Computed properties of SiBr3At (Pmn21)

The starting structure is a guess, made by putting other elements into another crystal's structure, with its cell estimated from like compounds, by learned potentials and a fit to DFT's volumes.

HSE06+D3: hybrid DFT (VASP), gave the structure
r2SCAN+D3(BJ): meta-GGA DFT (VASP), relaxed for itself
PET-MAD-S 1.6+D3(BJ): machine-learned potential, relaxed for itself

Computing times, on virtual CPUs of a shared Intel Xeon server
Method | k-points | One run
HSE06+D3 (VASP) | 2×3×3 | 7.3 min on 2 CPUs
r2SCAN+D3(BJ) (VASP) | 3×4×4 | 4.7 min on 1 CPU
mTASK (VASP) | 3×4×4 | 4.6 min on 1 CPU
DD-r2SCANH (VASP) | 2×2×2 | 3.3 min on 4 CPUs
HSE06+BSE (VASP) | 3×4×4 | 66 min on 16 CPUs
PET-MAD-S 1.6+D3(BJ) | n/a | under 1 s on 1 CPU
One run is the wall time to compute the 10-atom cell from scratch, at fixed geometry with those k-points, plus any analysis of its bands, orbitals and charges, which differs between methods. One run of DD-r2SCANH (VASP) leaves out the run for its permittivity. Semilocal runs correct the energies, forces and stresses of HSE06+D3 (VASP) for a coarse k-mesh, and a single run's time leaves them out. The time of a method with +BSE in its name includes its semilocal bands and screening, but not the run whose gap it borrows.

The formation energy's elemental references include the Br2 molecule. Spin-orbit coupling splits the 6p bands of At by 2 eV or more, so the gaps, masses and densities of states of a method without it are rough. HSE06+D3 (VASP): In tests on layered crystals, this functional mostly had a layer's own lattice within 1%, but put the layers 2 to 3% too far apart. The HSE06+D3 k-mesh is coarse, which can put its gap about 0.05 eV off.

Band gap (eV): HSE06+D3 gives 4.09, r2SCAN+D3(BJ) gives 3.31
Formation energy (eV/atom): r2SCAN+D3(BJ) gives −0.953, PET-MAD-S 1.6+D3(BJ) gives −0.921
Volume per atom (Å³): HSE06+D3 gives 41.89, r2SCAN+D3(BJ) gives 38.01, PET-MAD-S 1.6+D3(BJ) gives 36.69
Bulk modulus (GPa): PET-MAD-S 1.6+D3(BJ) gives 7

In HSE06+D3 the gap is indirect; the conduction edge is mainly Si s, At p and Br p. The hybrid DD-r2SCANH in the program VASP disagrees on the band gap, giving 5.62 eV. Excitons were added by the Bethe-Salpeter equation (HSE06+BSE, in VASP), on r2SCAN bands moved rigidly to the gap of HSE06+D3. In tests, such excitons' binding energies lay 10 to 90% above those of published calculations. The ions are held still. In a polar crystal their screening weakens the real binding, at times severalfold if it is well under 1 eV. In HSE06+BSE, the lowest direct exciton's binding energy is 1.96 eV. The binding energy counts from the smallest direct gap, and that exciton is dark or weak.

At 0 K, PET-MAD-S 1.6+D3(BJ) finds no imaginary vibration in a supercell of 80 atoms.

data_SiBr3At
_symmetry_space_group_name_H-M 'Pmn21'
_symmetry_Int_Tables_number 31
_cell_length_a 8.667
_cell_length_b 7.199
_cell_length_c 6.714
_cell_angle_alpha 90
_cell_angle_beta 90
_cell_angle_gamma 90
loop_
_atom_site_label
_atom_site_fract_x
_atom_site_fract_y
_atom_site_fract_z
Si1 0 0.8114 0.9975
Br1 0 0.7903 0.3242
Br2 0.2946 0.3329 0.3821
At1 0 0.1439 0.888